Relaxed structures: Pmn21 Ag3PS4(010) on I41/amd CaCrO4(100)

1 cell of Ag3PS4(010) on 1 of CaCrO4(100), with [001] along [001]; the film is strained by −3.6% and −4.5% in the plane and +4.7% along its normal. The learned potential PET-MAD placed the film on the substrate, for up to three pairs of terminations. DFT then relaxed up to 6 Å on each side of the interface, with the rest of the substrate held and the rest of the film rigid, and the same atoms of each slab alone.

The interface (24 Ag, 10 Ca, 10 Cr, 40 O, 8 P and 32 S atoms), relaxed in r2SCAN+rVV10:
124
Lattice="6.2562 0 0 0 7.2173 0 0 0 60.48" pbc="T T F"
O 2.572 3.602 7.527
O 2.122 7.202 7.527
O 4.175 1.289 8.701
O 0.521 2.297 8.705
O 0.517 4.896 8.714
O 4.177 5.907 8.718
Cr 1.538 3.598 8.757
Cr 3.156 7.206 8.757
Ca 4.638 3.598 8.877
Ca 0.053 7.207 8.877
O 2.506 3.594 10.097
O 2.188 7.212 10.096
O 5.704 0.003 11.105
O 5.249 3.6 11.106
O 3.702 1.297 12.408
O 0.99 2.306 12.415
Ca 3.116 3.607 12.384
Cr 6.25 3.605 12.406
O 0.987 4.906 12.405
O 3.708 5.914 12.405
Ca 1.578 7.215 12.382
Cr 4.701 7.216 12.405
O 5.702 0 13.699
O 5.247 3.609 13.699
O 2.119 0 14.688
O 2.574 3.609 14.688
Ca 0 0 15.998
Cr 3.128 0 15.998
O 4.138 1.309 15.998
O 0.554 2.299 15.998
Cr 1.564 3.609 15.998
Ca 4.692 3.609 15.998
O 0.554 4.918 15.998
O 4.138 5.908 15.998
O 2.119 0 17.307
O 2.574 3.609 17.307
O 5.702 0 18.297
O 5.247 3.609 18.297
Ca 1.57 0.001 19.6
Cr 4.7 0.004 19.594
O 3.7 1.302 19.591
O 0.996 2.311 19.59
Ca 3.126 3.612 19.599
Cr 6.254 3.61 19.589
O 0.992 4.912 19.584
O 3.705 5.919 19.596
O 5.702 0.011 20.895
O 5.253 3.61 20.889
O 2.539 3.651 21.884
O 2.154 7.195 21.892
Ca 4.665 3.624 23.144
Ca 0.046 0.046 23.167
Cr 3.16 0.011 23.191
O 4.135 1.334 23.176
O 0.558 2.341 23.228
Cr 1.544 3.66 23.194
O 0.52 4.947 23.193
O 4.195 5.946 23.248
O 2.559 3.706 24.466
O 2.162 7.216 24.482
S 5.396 0.296 26.067
S 5.427 3.639 26.083
Ag 3.007 7.046 26.7
Ag 3.038 4.093 26.758
P 5.942 1.957 27.158
S 1.719 1.954 27.34
Ag 5.462 5.588 27.663
S 1.798 5.569 28.345
S 4.958 1.952 28.972
Ag 2.331 1.953 29.745
S 4.792 5.562 30.063
P 2.746 5.563 30.163
Ag 5.957 0.511 30.827
Ag 5.962 3.397 30.824
S 2.162 3.921 31.247
S 2.158 7.203 31.247
S 5.288 0.311 33.352
S 5.286 3.594 33.351
Ag 2.866 4.097 33.733
Ag 2.864 7.034 33.732
P 5.872 1.953 34.438
S 1.652 1.956 34.531
Ag 5.564 5.561 34.867
S 1.84 5.563 35.498
S 4.973 1.957 36.279
Ag 2.439 1.954 36.906
S 4.78 5.564 37.242
P 2.743 5.563 37.337
Ag 5.991 0.484 38.044
Ag 5.994 3.428 38.047
S 2.162 3.921 38.423
S 2.158 7.203 38.424
S 5.288 0.311 40.528
S 5.286 3.594 40.527
Ag 2.866 4.097 40.909
Ag 2.864 7.034 40.908
P 5.872 1.953 41.614
S 1.652 1.956 41.707
Ag 5.564 5.561 42.044
S 1.84 5.563 42.674
S 4.973 1.957 43.456
Ag 2.439 1.954 44.082
S 4.78 5.564 44.418
P 2.743 5.563 44.513
Ag 5.991 0.484 45.22
Ag 5.994 3.428 45.224
S 2.162 3.921 45.599
S 2.158 7.203 45.6
S 5.288 0.311 47.704
S 5.286 3.594 47.703
Ag 2.837 4.126 48.148
Ag 2.84 7.004 48.147
P 5.882 1.953 48.757
S 1.664 1.952 48.9
Ag 5.437 5.558 49.317
S 1.821 5.565 49.983
S 4.902 1.953 50.572
Ag 2.414 1.958 51.335
S 4.772 5.562 51.759
Ag 0.011 0.416 51.909
Ag 0.009 3.49 51.915
P 2.729 5.565 51.86
S 2.178 7.21 52.949
S 2.178 3.92 52.951

The slab of I41/amd CaCrO4(100) alone (10 Ca, 10 Cr and 40 O atoms), relaxed in r2SCAN+rVV10:
60
Lattice="6.2562 0 0 0 7.2173 0 0 0 30.24" pbc="T T F"
O 2.572 3.602 6.65
O 2.122 7.202 6.649
O 4.175 1.289 7.823
O 0.521 2.297 7.827
O 0.517 4.896 7.836
O 4.177 5.907 7.84
Cr 1.538 3.598 7.88
Cr 3.156 7.206 7.879
Ca 4.638 3.598 7.999
Ca 0.053 7.207 7.999
O 2.506 3.594 9.219
O 2.188 7.212 9.219
O 5.704 0.003 10.228
O 5.249 3.6 10.228
O 3.702 1.297 11.531
O 0.99 2.306 11.538
Ca 3.116 3.607 11.506
Cr 6.25 3.605 11.528
O 0.987 4.906 11.527
O 3.708 5.914 11.527
Ca 1.578 7.215 11.504
Cr 4.701 7.216 11.527
O 5.702 0 12.821
O 5.247 3.609 12.821
O 2.119 0 13.811
O 2.574 3.609 13.811
Ca 0 0 15.12
Cr 3.128 0 15.12
O 4.138 1.309 15.12
O 0.554 2.299 15.12
Cr 1.564 3.609 15.12
Ca 4.692 3.609 15.12
O 0.554 4.918 15.12
O 4.138 5.908 15.12
O 2.119 0 16.43
O 2.574 3.609 16.43
O 5.702 0 17.419
O 5.247 3.609 17.419
Ca 1.576 0.001 18.735
Cr 4.698 0.001 18.712
O 3.703 1.302 18.708
O 0.988 2.309 18.712
Ca 3.114 3.61 18.736
Cr 6.248 3.61 18.713
O 0.988 4.911 18.707
O 3.702 5.917 18.708
O 5.703 0 20.012
O 5.242 3.613 20.012
O 2.183 0.004 21.021
O 2.506 3.619 21.021
Ca 0.055 0.008 22.247
Ca 4.632 3.618 22.247
Cr 3.153 0.009 22.359
O 4.175 1.309 22.399
O 0.511 2.317 22.399
Cr 1.534 3.617 22.358
O 0.51 4.916 22.402
O 4.177 5.927 22.407
O 2.121 0.013 23.59
O 2.563 3.615 23.591

The strained slab of Pmn21 Ag3PS4(010) alone (24 Ag, 8 P and 32 S atoms), relaxed in r2SCAN+rVV10:
64
Lattice="6.2562 0 0 0 7.2173 0 0 0 40.32" pbc="T T F"
S 5.349 0.3 6.69
S 5.351 3.603 6.69
Ag 3.166 4.019 7.713
Ag 3.164 7.097 7.712
P 5.886 1.952 7.781
S 1.681 1.95 7.899
Ag 5.563 5.561 8.284
S 1.786 5.558 9.066
S 4.974 1.953 9.659
Ag 2.339 1.948 10.341
S 4.81 5.56 10.723
P 2.771 5.559 10.873
Ag 5.977 0.508 11.506
Ag 5.981 3.397 11.507
S 2.183 3.916 11.931
S 2.178 7.199 11.932
S 5.309 0.307 14.036
S 5.306 3.589 14.035
Ag 2.887 4.093 14.417
Ag 2.885 7.029 14.416
P 5.892 1.949 15.122
S 1.672 1.951 15.215
Ag 5.584 5.557 15.552
S 1.86 5.559 16.182
S 4.993 1.953 16.964
Ag 2.459 1.949 17.59
S 4.8 5.559 17.926
P 2.763 5.559 18.021
Ag 6.011 0.48 18.728
Ag 6.014 3.424 18.732
S 2.183 3.916 19.108
S 2.178 7.199 19.108
S 5.309 0.307 21.213
S 5.306 3.589 21.211
Ag 2.887 4.093 21.593
Ag 2.885 7.029 21.593
P 5.892 1.949 22.299
S 1.672 1.951 22.392
Ag 5.584 5.557 22.728
S 1.86 5.559 23.359
S 4.993 1.953 24.14
Ag 2.459 1.949 24.766
S 4.8 5.559 25.103
P 2.763 5.559 25.198
Ag 6.011 0.48 25.904
Ag 6.014 3.424 25.908
S 2.183 3.916 26.284
S 2.178 7.199 26.284
S 5.309 0.307 28.389
S 5.306 3.589 28.388
Ag 2.857 4.122 28.832
Ag 2.861 6.999 28.832
P 5.903 1.948 29.441
S 1.685 1.948 29.584
Ag 5.457 5.554 30.001
S 1.841 5.561 30.668
S 4.923 1.949 31.257
Ag 2.434 1.954 32.019
S 4.792 5.558 32.443
P 2.75 5.56 32.544
Ag 0.031 0.411 32.593
Ag 0.029 3.486 32.6
S 2.198 3.916 33.636
S 2.198 7.206 33.634
